Relaxed point defects in Ga2Ge2O7 (C2/c)

Each is one defect in a periodic cell, named by the atoms that it adds and removes. Nearby atoms may have rearranged, and its site needn't be the most stable one. Unless it was free, the lattice is the bulk crystal's, which may come from another functional.

One interstitial H atom (Ga16Ge16HO56, charge +1), loosely relaxed in r2SCAN:
89
Lattice="3.523 0 -9.2048 7.2214 -7.9931 -0.0706 -7.2214 -7.9931 0.0706" pbc="T T T"
Ga 2.175 -12.58 -8.998
Ga -1.439 -8.558 -8.969
Ga 5.753 -8.536 -9.006
Ga 2.146 -4.578 -8.995
O 4.533 -7.363 -8.363
O 0.902 -3.41 -8.366
O 0.965 -11.396 -8.35
O -2.671 -7.396 -8.32
O 3.92 -12.64 -8.208
O 0.298 -8.627 -8.16
O 7.488 -8.63 -8.225
O 3.871 -4.578 -8.176
O 1.582 -14.165 -7.96
O 5.153 -10.137 -8.001
O 1.582 -6.176 -7.953
O -2.043 -10.15 -7.944
Ge 4.649 -5.957 -7.361
Ge 1.027 -10.019 -7.312
Ge -2.573 -6.034 -7.264
Ge 1.006 -2.035 -7.319
O -0.956 -5.482 -6.854
O 6.26 -5.406 -6.943
O 2.613 -1.459 -6.914
O 2.612 -9.455 -6.784
Ge 4.242 -10.034 -6.474
Ge 7.858 -6.013 -6.532
Ge 4.227 -2.019 -6.517
Ge 0.654 -6.046 -6.437
O 7.301 -10.196 -5.874
O 3.687 -14.181 -5.847
O 0.041 -10.189 -5.833
O 3.727 -6.153 -5.841
O 1.386 -12.628 -5.606
O 4.972 -8.675 -5.558
O -2.266 -8.615 -5.599
O 1.398 -4.661 -5.59
O 4.384 -11.463 -5.517
O 7.934 -7.408 -5.515
O 4.355 -3.394 -5.475
O 0.73 -7.444 -5.398
Ga 3.132 -12.579 -4.83
Ga -0.556 -8.609 -4.811
Ga 6.76 -8.601 -4.828
Ga 3.141 -4.558 -4.8
Ga 4.097 -7.351 -4.453
Ga 0.36 -11.423 -4.436
Ga -3.245 -7.414 -4.362
Ga 0.399 -3.441 -4.393
O -0.818 -12.599 -3.721
O 2.133 -11.288 -3.694
O -4.449 -8.579 -3.678
O -0.787 -4.619 -3.688
O 2.758 -8.49 -3.645
H 1.896 -8.005 -3.556
O -1.497 -7.391 -3.565
O 5.773 -7.377 -3.602
O 2.141 -3.376 -3.594
O -0.167 -9.812 -3.377
O 3.455 -5.818 -3.399
O -0.132 -1.83 -3.356
O -3.802 -5.809 -3.34
Ge -0.704 -13.975 -2.681
Ge 2.847 -10.053 -2.678
Ge -4.333 -9.983 -2.679
Ge -0.683 -6.046 -2.723
O 4.529 -10.407 -2.544
O 0.971 -6.676 -2.472
O 0.896 -14.553 -2.254
O -2.72 -10.569 -2.293
Ge 2.505 -13.953 -1.889
Ge -1.115 -10 -1.865
Ge 6.124 -9.948 -1.938
Ge 2.508 -5.977 -1.89
O 5.554 -5.826 -1.262
O 1.922 -9.783 -1.216
O -1.543 -5.869 -1.175
O 1.967 -1.813 -1.235
O 2.603 -12.449 -1.023
O -0.353 -11.378 -1.017
O 3.244 -7.354 -1.024
O -0.406 -3.35 -1.005
O 6.192 -8.584 -0.89
O -3.954 -7.306 -0.932
O 2.503 -4.603 -0.863
O -1.01 -8.619 -0.829
Ga 1.362 -11.415 -0.175
Ga -2.205 -7.429 -0.15
Ga 4.982 -7.417 -0.214
Ga 1.331 -3.379 -0.211

One interstitial H atom (Ga16Ge16HO56, charge -1), loosely relaxed in r2SCAN:
89
Lattice="3.523 0 -9.2048 7.2214 -7.9931 -0.0706 -7.2214 -7.9931 0.0706" pbc="T T T"
Ga 5.739 -8.584 -9.062
Ga 2.15 -12.589 -9.037
Ga -1.487 -8.493 -8.965
Ga 2.15 -4.592 -8.992
O 0.867 -11.48 -8.366
O 4.541 -7.409 -8.362
O -2.583 -7.192 -8.37
O 0.302 -8.693 -8.28
O 7.497 -8.671 -8.3
O 0.913 -3.478 -8.274
O 3.817 -12.584 -8.212
O 3.902 -4.646 -8.248
O 1.513 -14.178 -8.02
O 5.208 -10.181 -8.018
O -2.087 -10.11 -7.958
O 1.548 -6.21 -7.962
Ge 1.018 -10.062 -7.395
Ge 4.624 -6.006 -7.349
H -1.217 -4.755 -7.321
Ge 1.005 -2.03 -7.332
Ge -2.257 -5.874 -7.235
O 2.646 -9.507 -7.029
O 6.22 -5.432 -6.914
O 2.615 -1.475 -6.906
Ge 7.846 -6.007 -6.57
Ge 4.245 -10.022 -6.532
Ge 4.226 -2.054 -6.492
O -0.825 -6.806 -6.295
Ge 0.89 -6.331 -6.3
O 3.825 -14.101 -5.889
O 7.286 -10.18 -5.895
O 0.076 -10.142 -5.892
O 3.629 -6.198 -5.878
O 4.967 -8.618 -5.688
O 1.377 -12.625 -5.644
O 7.936 -7.442 -5.606
O 1.323 -4.743 -5.562
O 4.315 -3.562 -5.648
O 4.351 -11.359 -5.443
O -2.289 -8.8 -5.407
O 1.303 -7.65 -5.224
Ga 3.132 -12.588 -4.874
Ga 6.699 -8.553 -4.871
Ga -0.417 -8.414 -4.934
Ga 3.085 -4.572 -4.802
Ga 0.387 -11.342 -4.453
Ga 3.948 -7.433 -4.471
Ga -3.192 -7.391 -4.428
Ga 0.36 -3.418 -4.423
O -0.819 -12.513 -3.748
O 2.128 -11.369 -3.656
O -4.486 -8.461 -3.672
O 5.73 -7.289 -3.734
O -0.852 -4.534 -3.681
O 2.118 -3.276 -3.682
O -1.451 -7.326 -3.61
O -0.181 -9.745 -3.471
O 3.006 -8.64 -3.548
O -3.798 -5.806 -3.372
O 3.388 -5.82 -3.425
O -0.256 -1.817 -3.4
Ge -0.741 -13.934 -2.764
Ge 2.915 -10.107 -2.68
Ge -4.365 -9.89 -2.709
Ge -0.756 -5.965 -2.712
O 0.859 -14.547 -2.377
O -2.75 -10.484 -2.364
O 0.858 -6.518 -2.294
O 4.49 -10.725 -2.198
Ge -1.117 -9.938 -1.974
Ge 2.467 -13.974 -1.947
Ge 6.074 -10.009 -1.941
Ge 2.472 -5.965 -1.899
O 5.538 -5.823 -1.325
O 1.937 -1.778 -1.253
O 1.911 -9.847 -1.234
O -1.681 -5.811 -1.196
O -0.433 -11.328 -1.079
O 2.516 -12.535 -0.984
O 6.164 -8.579 -0.971
O -3.979 -7.335 -1.009
O 3.199 -7.318 -1.004
O -0.368 -3.353 -0.987
O -1.016 -8.547 -0.938
O 2.574 -4.527 -0.949
Ga 4.958 -7.414 -0.277
Ga 1.274 -11.435 -0.207
Ga -2.247 -7.433 -0.202
Ga 1.374 -3.377 -0.22
